Relaxed crystal structures

Rb2UBr6 (I4/mmm), relaxed in r2SCAN+rVV10:
{"group": "I4/mmm", "cell": {"a": 7.688, "c": 10.778}, "sites": [["Rb", "4d", 0, 0.5, 0.25], ["U", "2a", 0, 0, 0], ["Br", "4e", 0, 0, 0.2549], ["Br", "8h", 0.2546, 0.2546, 0]]}

RbLi2Br3 (Cmc21), relaxed in r2SCAN+rVV10:
{"group": "Cmc2_1", "cell": {"a": 13.319, "b": 7.732, "c": 7.07}, "sites": [["Rb", "4a", 0, 0.7107, 0.265], ["Li", "8b", 0.1794, 0.1673, 0.2785], ["Br", "4a", 0, 0.2588, 0.258], ["Br", "8b", 0.2207, 0.1086, 0.6144]]}

RbLi4Br5 (I-4), relaxed in r2SCAN+rVV10:
{"group": "I-4", "cell": {"a": 9.29, "c": 6.531}, "sites": [["Rb", "2a", 0, 0, 0], ["Li", "8g", 0.4076, 0.1837, 0.0115], ["Br", "2c", 0, 0.5, 0.25], ["Br", "8g", 0.2417, 0.1366, 0.3179]]}

LiBr (F-43m), relaxed in r2SCAN+rVV10:
{"group": "F-43m", "cell": {"a": 5.805}, "sites": [["Li", "4a", 0, 0, 0], ["Br", "4c", 0.25, 0.25, 0.25]]}

RbAg4Br5 (I-4), relaxed in r2SCAN+rVV10:
{"group": "I-4", "cell": {"a": 9.564, "c": 6.645}, "sites": [["Rb", "2a", 0, 0, 0], ["Ag", "8g", 0.4197, 0.1371, 0.0885], ["Br", "2c", 0, 0.5, 0.25], ["Br", "8g", 0.2096, 0.1494, 0.3416]]}

RbNa4Br5 (I-4), relaxed in r2SCAN+rVV10:
{"group": "I-4", "cell": {"a": 10.299, "c": 7.025}, "sites": [["Rb", "2a", 0, 0, 0], ["Na", "8g", 0.406, 0.1895, 0.0058], ["Br", "2c", 0, 0.5, 0.25], ["Br", "8g", 0.2244, 0.1226, 0.2892]]}

RbLi3Br4 (Pmn21), relaxed in r2SCAN+rVV10:
{"group": "Pmn2_1", "cell": {"a": 9.582, "b": 6.838, "c": 7.075}, "sites": [["Rb", "2a", 0, 0.7505, 0], ["Li", "4b", 0.2533, 0.314, -0.02], ["Li", "2a", 0.5, 0.7892, -0.001], ["Br", "4b", 0.3029, 0.634, 0.8208], ["Br", "2a", 0, 0.2387, 0.8548], ["Br", "2a", 0.5, 0.1546, 0.9672]]}

RbLi2Br3 (Cc), relaxed in r2SCAN+rVV10:
{"group": "Cc", "cell": {"a": 7.479, "b": 14.719, "c": 6.703, "beta": 109.17}, "sites": [["Rb", "4a", 0, 0.0857, 0], ["Li", "4a", 0.0185, 0.4107, -0.1624], ["Li", "4a", 0.9692, 0.7267, -0.1726], ["Br", "4a", 0.4382, 0.0678, -0.055], ["Br", "4a", 0.8132, 0.2902, -0.076], ["Br", "4a", 0.8545, 0.8695, -0.0398]]}

RbLi4Br5 (P21), relaxed in r2SCAN+rVV10:
{"group": "P2_1", "cell": {"a": 11.503, "b": 6.974, "c": 7.317, "beta": 108.1}, "sites": [["Rb", "2a", 0.7722, 0, 0.694], ["Li", "2a", -0.0077, 1.0088, 0.3339], ["Li", "2a", 0.5744, 0.9731, 0.1192], ["Li", "2a", 0.2185, 0.0053, 0.9099], ["Li", "2a", 0.382, 0.9885, 0.5219], ["Br", "2a", 0.7863, 0.8619, 0.1489], ["Br", "2a", 0.0437, 0.8608, 0.6596], ["Br", "2a", 0.5205, 0.8045, 0.3872], ["Br", "2a", 0.1868, 0.983, 0.2403], ["Br", "2a", 0.4021, 0.8374, 0.8426]]}

RbLi4Br5 (Cc), relaxed in r2SCAN+rVV10:
{"group": "Cc", "cell": {"a": 14.031, "b": 7.309, "c": 11.599, "beta": 110.47}, "sites": [["Rb", "4a", 0, 0.7495, 0], ["Li", "4a", 0.1371, 0.3552, 0.2071], ["Li", "4a", 0.8913, 0.3159, 0.8095], ["Li", "4a", 0.1982, 0.8312, 0.4335], ["Li", "4a", 0.8175, 0.8014, 0.6143], ["Br", "4a", 0.0429, 0.2046, 0.9872], ["Br", "4a", 0.205, 0.687, 0.2448], ["Br", "4a", 0.9593, 0.5875, 0.725], ["Br", "4a", 0.2421, 0.1647, 0.3978], ["Br", "4a", 0.821, 0.1469, 0.6102]]}

RbLi4Br5 (P21), relaxed in r2SCAN+rVV10:
{"group": "P2_1", "cell": {"a": 11.641, "b": 6.793, "c": 7.43, "beta": 108.98}, "sites": [["Rb", "2a", 0.8779, 0.985, 0.0439], ["Li", "2a", 0.108, 0.0009, 0.627], ["Li", "2a", 0.6903, 0.9843, 0.4368], ["Li", "2a", 0.3446, -0.0043, 0.2646], ["Li", "2a", 0.4624, 0.9871, 0.8141], ["Br", "2a", 0.1521, 0.9791, 0.9796], ["Br", "2a", 0.902, 0.8451, 0.4945], ["Br", "2a", 0.6254, 0.8614, 0.6986], ["Br", "2a", 0.2816, 0.8527, 0.5441], ["Br", "2a", 0.5183, 0.8599, 0.153]]}

RbLi3Br4 (Cmc21), relaxed in r2SCAN+rVV10:
{"group": "Cmc2_1", "cell": {"a": 9.803, "b": 13.632, "c": 6.821}, "sites": [["Rb", "4a", 0, 0.1585, 0.985], ["Li", "4a", 0, 0.5879, -0.0628], ["Li", "8b", 0.238, 0.8512, 0.9495], ["Br", "4a", 0, 0.9176, 0.9636], ["Br", "4a", 0, 0.4088, 0.8134], ["Br", "8b", 0.3048, 0.184, 0.7941]]}

RbLi3Br4 (P63mc), relaxed in r2SCAN+rVV10:
{"group": "P6_3mc", "cell": {"a": 8.782, "c": 7.268}, "sites": [["Rb", "2b", "1/3", "2/3", 0], ["Li", "6c", 0.1567, 0.8433, 0.4677], ["Br", "2b", "1/3", "2/3", 0.4473], ["Br", "6c", 0.1429, 0.8571, 0.8131]]}
